Relaxed structures: In(101) on Nb2O5(100) (B-type pentoxide structure)

The metal film is strained to fit the substrate, and the learned potential PET-MAD placed it. DFT then relaxed the substrate's upper half and the film's two nearest planes, with the rest of the film rigid.

The substrate's slab alone (16 Nb and 40 O atoms), relaxed in r2SCAN+rVV10:
56
Lattice="0 5.5486 0 -9.7362 0 0 0 0 33.4592" pbc="T T F"
O -9.573 0.683 5.501
O -4.705 0.683 5.501
O -5.029 3.456 5.5
O -0.161 3.456 5.5
O -7.188 0.423 6.311
O -2.32 0.423 6.311
Nb -5.95 1.837 6.291
Nb -1.082 1.837 6.291
O -7.414 3.198 6.31
O -2.546 3.198 6.31
Nb -8.656 4.612 6.29
Nb -3.788 4.612 6.29
O -5.371 1.952 8.089
O -0.503 1.952 8.089
O -9.233 4.726 8.088
O -4.365 4.726 8.088
O -7.579 1.088 9.42
O -2.711 1.088 9.42
O -7.025 3.862 9.42
O -2.157 3.862 9.42
Nb -6.05 2.398 9.815
Nb -1.182 2.398 9.815
Nb -8.554 5.172 9.814
Nb -3.686 5.172 9.814
O -5.218 0.518 10.629
O -0.35 0.518 10.629
O -9.386 3.292 10.629
O -4.518 3.292 10.629
O -6.954 2.231 11.717
O -2.088 2.236 11.718
O -7.65 5.005 11.717
O -2.78 5.01 11.718
Nb -6.121 0.355 12.532
Nb -1.25 0.356 12.534
Nb -8.483 3.129 12.532
Nb -3.617 3.131 12.535
O -9.461 1.665 12.925
O -4.594 1.667 12.93
O -5.143 4.44 12.925
O -0.274 4.441 12.93
O -6.808 0.778 14.256
O -1.93 0.819 14.259
O -7.796 3.552 14.256
O -2.938 3.593 14.259
O -4.978 2.318 15.962
O -9.625 5.093 15.961
Nb -6.217 0.913 16.051
Nb -1.357 0.912 16.059
O -0.111 2.315 16.104
Nb -8.387 3.688 16.051
Nb -3.511 3.686 16.059
O -4.756 5.089 16.104
O -7.445 2.047 16.85
O -2.618 2.069 16.842
O -7.158 4.821 16.849
O -2.249 4.843 16.841

The strained film alone (24 In atoms), relaxed in r2SCAN+rVV10:
24
Lattice="0 5.5486 0 -9.7362 0 0 0 0 33.4592" pbc="T T F"
In -9.668 2.23 19.303
In -6.443 2.238 19.281
In -3.172 2.236 19.276
In -8.002 5.007 19.279
In -4.775 5.013 19.299
In -1.529 5.002 19.264
In -9.557 2.289 22.289
In -6.31 2.282 22.297
In -3.065 2.292 22.296
In -7.94 5.059 22.294
In -4.689 5.061 22.286
In -1.449 5.067 22.29
In -9.494 0.54 25.064
In -6.248 0.54 25.064
In -3.003 0.54 25.064
In -7.871 3.314 25.064
In -4.626 3.314 25.064
In -1.38 3.314 25.064
In -8.029 1.374 27.763
In -4.783 1.374 27.763
In -1.538 1.374 27.763
In -9.652 4.149 27.763
In -6.406 4.149 27.763
In -3.161 4.149 27.763

The substrate's slab alone (16 Nb and 40 O atoms), relaxed in r2SCAN+rVV10:
56
Lattice="0 5.5486 0 -9.7362 0 0 0 0 33.4592" pbc="T T F"
O -9.573 0.683 5.501
O -4.705 0.683 5.501
O -5.029 3.456 5.5
O -0.161 3.456 5.5
O -7.188 0.423 6.311
O -2.32 0.423 6.311
Nb -5.95 1.837 6.291
Nb -1.082 1.837 6.291
O -7.414 3.198 6.31
O -2.546 3.198 6.31
Nb -8.656 4.612 6.29
Nb -3.788 4.612 6.29
O -5.371 1.952 8.089
O -0.503 1.952 8.089
O -9.233 4.726 8.088
O -4.365 4.726 8.088
O -7.579 1.088 9.42
O -2.711 1.088 9.42
O -7.025 3.862 9.42
O -2.157 3.862 9.42
Nb -6.05 2.398 9.815
Nb -1.182 2.398 9.815
Nb -8.554 5.172 9.814
Nb -3.686 5.172 9.814
O -5.218 0.518 10.629
O -0.35 0.518 10.629
O -9.386 3.292 10.629
O -4.518 3.292 10.629
O -6.952 2.234 11.718
O -2.084 2.234 11.718
O -7.652 5.008 11.718
O -2.784 5.008 11.718
Nb -6.119 0.353 12.532
Nb -1.251 0.353 12.532
Nb -8.484 3.127 12.534
Nb -3.616 3.127 12.534
O -9.458 1.663 12.927
O -4.59 1.663 12.927
O -5.146 4.437 12.927
O -0.278 4.437 12.927
O -6.801 0.798 14.257
O -1.932 0.798 14.257
O -7.805 3.573 14.26
O -2.937 3.573 14.26
O -4.991 2.329 16.036
O -0.123 2.329 16.036
O -9.633 5.1 16.039
O -4.764 5.1 16.039
Nb -6.22 0.912 16.055
Nb -1.352 0.912 16.055
Nb -8.383 3.685 16.059
Nb -3.515 3.685 16.059
O -7.473 2.067 16.845
O -2.605 2.067 16.845
O -7.15 4.843 16.85
O -2.282 4.843 16.85

The strained film alone (24 In atoms), relaxed in r2SCAN+rVV10:
24
Lattice="0 5.5486 0 -9.7362 0 0 0 0 33.4592" pbc="T T F"
In -7.263 1.801 18.921
In -4.018 1.801 18.921
In -0.773 1.801 18.921
In -8.886 4.575 18.921
In -5.641 4.575 18.921
In -2.395 4.575 18.921
In -8.963 2.69 21.717
In -5.718 2.69 21.717
In -2.472 2.69 21.717
In -7.34 5.464 21.717
In -4.095 5.464 21.717
In -0.849 5.464 21.717
In -9.128 0.776 24.54
In -5.882 0.776 24.54
In -2.637 0.776 24.54
In -7.505 3.55 24.54
In -4.26 3.55 24.54
In -1.014 3.55 24.54
In -7.663 1.611 27.239
In -4.417 1.611 27.239
In -1.172 1.611 27.239
In -9.285 4.385 27.239
In -6.04 4.385 27.239
In -2.795 4.385 27.239
